Ba2NiCl4I2 (I4/mmm)

This crystal was modelled from Ba2CuCl4I2 (I4/mmm; itself a randomly generated crystal) by replacing Cu by Ni.

PBEsol: plane-wave DFT (Quantum ESPRESSO), gave the structure
MACE-MPA-0: machine-learned potential, relaxed for itself
SCAN: meta-GGA DFT (VASP), at the PBEsol geometry

Computing times, on virtual CPUs of a shared server
Method | k-points | One run
PBEsol (Quantum ESPRESSO) | 6×6×6 | 4.1 min on 8 CPUs
SCAN (VASP) | 6×6×6 | not given
MACE-MPA-0 | n/a | under 1 s on 1 CPU
One run is the wall time to compute the 9-atom cell from scratch, at fixed geometry with those k-points, plus any analysis of its bands, orbitals and charges, which differs between methods.

A machine-learned potential finds that this structure, once disturbed, distorts and gains at least 42 meV per atom. Spin-orbit coupling is left out of the properties listed below, though the crystal holds I. The formation energy's elemental references include the I2 molecule. The spins were started parallel, and another order may lie lower.

The crystal is tetragonal (I4/mmm). Its primitive cell in extended XYZ format, in Å:
9
Lattice="-3.868 3.868 5.1284 3.868 -3.868 5.1284 3.868 3.868 -5.1284" pbc="T T T"
Cl 0 2.297 5.128
Cl 2.297 0 5.128
Cl 3.868 1.571 0
Cl 1.571 3.868 0
Ni 0 0 5.128
I 0 0 7.959
I 0 0 2.297
Ba 0 3.868 2.564
Ba 3.868 0 2.564

Ba has 4 Cl at 3.01 Å; Ni has 4 Cl at 2.30 and 2 I at 2.83 Å.

Property | Method and value
Band gap (eV) | PBEsol gives 0.32, SCAN gives 1.85
Formation energy (eV/atom) | PBEsol gives −1.683, MACE-MPA-0 gives −1.734
Spin moment per atom (μB) | PBEsol gives 0.22, SCAN gives 0.22
Volume per atom (Å³) | PBEsol gives 34.10, MACE-MPA-0 gives 35.26

In PBEsol the valence edge is mainly Cl p and Ni d; the conduction edge is mainly Ni d.

At 0 K, MACE-MPA-0 finds it unstable, with imaginary vibration at the zone centre (down to 27i cm⁻¹).